Relaxed structures: Cmcm ZrSi(010) on Fm-3m SrO(100)

1 cell of ZrSi(010) on 1 of SrO(100), with [100] along [011]; the film is strained by −2.9% and −3.2% in the plane and +1.2% along its normal. The learned potential PET-MAD placed the film on the substrate, for up to three pairs of terminations. DFT then relaxed up to 6 Å on each side of the interface, with the rest of the substrate held and the rest of the film rigid, and the same atoms of each slab alone.

The interface (7 O, 6 Si, 7 Sr and 6 Zr atoms), relaxed in r2SCAN+rVV10:
26
Lattice="3.6408 0 0 0 3.6408 0 0 0 46.08" pbc="T T F"
Sr 3.64 0 7
O 1.819 1.816 7.07
Sr 1.821 1.822 9.55
O 3.639 0.001 9.551
Sr 0 0 12.131
O 1.82 1.82 12.131
O 0 0 14.706
Sr 1.82 1.82 14.706
Sr 0 0 17.28
O 1.82 1.82 17.28
O 3.64 0.004 19.859
Sr 1.821 1.824 19.863
Sr 3.64 0.006 22.396
O 1.819 1.828 22.401
Si 0 0.004 25.37
Zr 1.821 1.825 25.63
Zr 3.64 0.006 28.018
Si 1.82 1.826 28.58
Si 1.82 0.006 30.207
Zr 0 1.827 30.92
Zr 1.819 0.006 32.98
Si 3.64 1.826 33.692
Si 3.64 0.008 35.245
Zr 1.821 1.827 35.898
Zr 3.638 0.004 38.052
Si 1.818 1.825 38.634

The strained slab of Cmcm ZrSi(010) alone (6 Si and 6 Zr atoms), relaxed in r2SCAN+rVV10:
12
Lattice="3.6408 0 0 0 3.6408 0 0 0 26.88" pbc="T T F"
Si 0.002 0.05 6.707
Zr 1.822 1.871 7.303
Zr 0.002 0.051 9.471
Si 1.823 1.871 10.113
Si 1.822 0.051 11.698
Zr 0.003 1.872 12.41
Zr 1.822 0.051 14.47
Si 0.002 1.871 15.182
Si 0.002 0.052 16.735
Zr 1.823 1.872 17.388
Zr 0 0.049 19.542
Si 1.821 1.87 20.124
